Relaxed crystal structures

CaAlSiH (P3m1), relaxed in r2SCANh:
{"group": "P3m1", "cell": {"a": 4.122, "c": 4.737}, "sites": [["Ca", "1a", 0, 0, 0], ["Al", "1b", "1/3", "2/3", 0.4575], ["Si", "1c", "2/3", "1/3", 0.5666], ["H", "1b", "1/3", "2/3", 0.092]]}

SrAlSiH (P3m1), relaxed in r2SCANh:
{"group": "P3m1", "cell": {"a": 4.215, "c": 4.96}, "sites": [["Sr", "1a", 0, 0, 0], ["Al", "1b", "1/3", "2/3", 0.4581], ["Si", "1c", "2/3", "1/3", 0.5511], ["H", "1b", "1/3", "2/3", 0.1086]]}

BaAlSiH (P3m1), relaxed in r2SCANh:
{"group": "P3m1", "cell": {"a": 4.313, "c": 5.24}, "sites": [["Ba", "1a", 0, 0, 0], ["Al", "1b", "1/3", "2/3", 0.4613], ["Si", "1c", "2/3", "1/3", 0.5414], ["H", "1b", "1/3", "2/3", 0.1321]]}

RaAlSiH (P3m1), relaxed in r2SCANh:
{"group": "P3m1", "cell": {"a": 4.361, "c": 5.461}, "sites": [["Ra", "1a", 0, 0, 0], ["Al", "1b", "1/3", "2/3", 0.464], ["Si", "1c", "2/3", "1/3", 0.5398], ["H", "1b", "1/3", "2/3", 0.1496]]}

RaAlSiH (P63mc), relaxed in r2SCANh:
{"group": "P6_3mc", "cell": {"a": 4.332, "c": 11.062}, "sites": [["Ra", "2a", 0, 0, 0], ["Al", "2b", "1/3", "2/3", 0.2337], ["Si", "2b", "1/3", "2/3", 0.7709], ["H", "2b", "1/3", "2/3", 0.0794]]}

RaAlSiH (P63mc), relaxed in r2SCANh:
{"group": "P6_3mc", "cell": {"a": 4.365, "c": 11.546}, "sites": [["Ra", "2b", "1/3", "2/3", 0], ["Al", "2a", 0, 0, 0.2522], ["Si", "2b", "1/3", "2/3", 0.304], ["H", "2a", 0, 0, 0.1043]]}

BaAlSiH (Pmn21), relaxed in r2SCANh:
{"group": "Pmn2_1", "cell": {"a": 4.308, "b": 5.225, "c": 7.516}, "sites": [["Ba", "2a", 0, 0.0075, 0], ["Al", "2a", 0, 0.4494, 0.335], ["Si", "2a", 0, 0.4787, 0.6697], ["H", "2a", 0, 0.1159, 0.3314]]}

BaAlGeH (P3m1), relaxed in r2SCANh:
{"group": "P3m1", "cell": {"a": 4.341, "c": 5.251}, "sites": [["Ba", "1a", 0, 0, 0], ["Al", "1b", "1/3", "2/3", 0.4592], ["Ge", "1c", "2/3", "1/3", 0.5465], ["H", "1b", "1/3", "2/3", 0.1316]]}

RaAlGeH (P3m1), relaxed in r2SCANh:
{"group": "P3m1", "cell": {"a": 4.393, "c": 5.465}, "sites": [["Ra", "1a", 0, 0, 0], ["Al", "1b", "1/3", "2/3", 0.4623], ["Ge", "1c", "2/3", "1/3", 0.5459], ["H", "1b", "1/3", "2/3", 0.1493]]}

RaAlGeH (Pmn21), relaxed in r2SCANh:
{"group": "Pmn2_1", "cell": {"a": 4.376, "b": 5.44, "c": 7.671}, "sites": [["Ra", "2a", 0, 0.009, 0], ["Al", "2a", 0, 0.4504, 0.3356], ["Ge", "2a", 0, 0.4728, 0.6706], ["H", "2a", 0, 0.1326, 0.3312]]}

BaAlGeH (P3m1), relaxed in HSE06:
{"group": "P3m1", "cell": {"a": 4.347, "c": 5.224}, "sites": [["Ba", "1a", 0, 0, 0], ["Al", "1b", "1/3", "2/3", 0.4577], ["Ge", "1c", "2/3", "1/3", 0.5459], ["H", "1b", "1/3", "2/3", 0.1273]]}

BaAlGeH (Cc), relaxed in HSE06:
{"group": "Cc", "cell": {"a": 6.556, "b": 6.556, "c": 8.355, "beta": 113.61}, "sites": [["Ba", "4a", 0, 0.1292, 0], ["Al", "4a", 0.5683, 0.1463, 0.1626], ["Ge", "4a", 0.4307, 0.1293, 0.8315], ["H", "4a", 0.3793, 0.3321, 0.1581]]}

BaAlSnH (P3m1), relaxed in HSE06:
{"group": "P3m1", "cell": {"a": 4.594, "c": 5.32}, "sites": [["Ba", "1a", 0, 0, 0], ["Al", "1b", "1/3", "2/3", 0.4318], ["Sn", "1c", "2/3", "1/3", 0.5416], ["H", "1b", "1/3", "2/3", 0.1082]]}
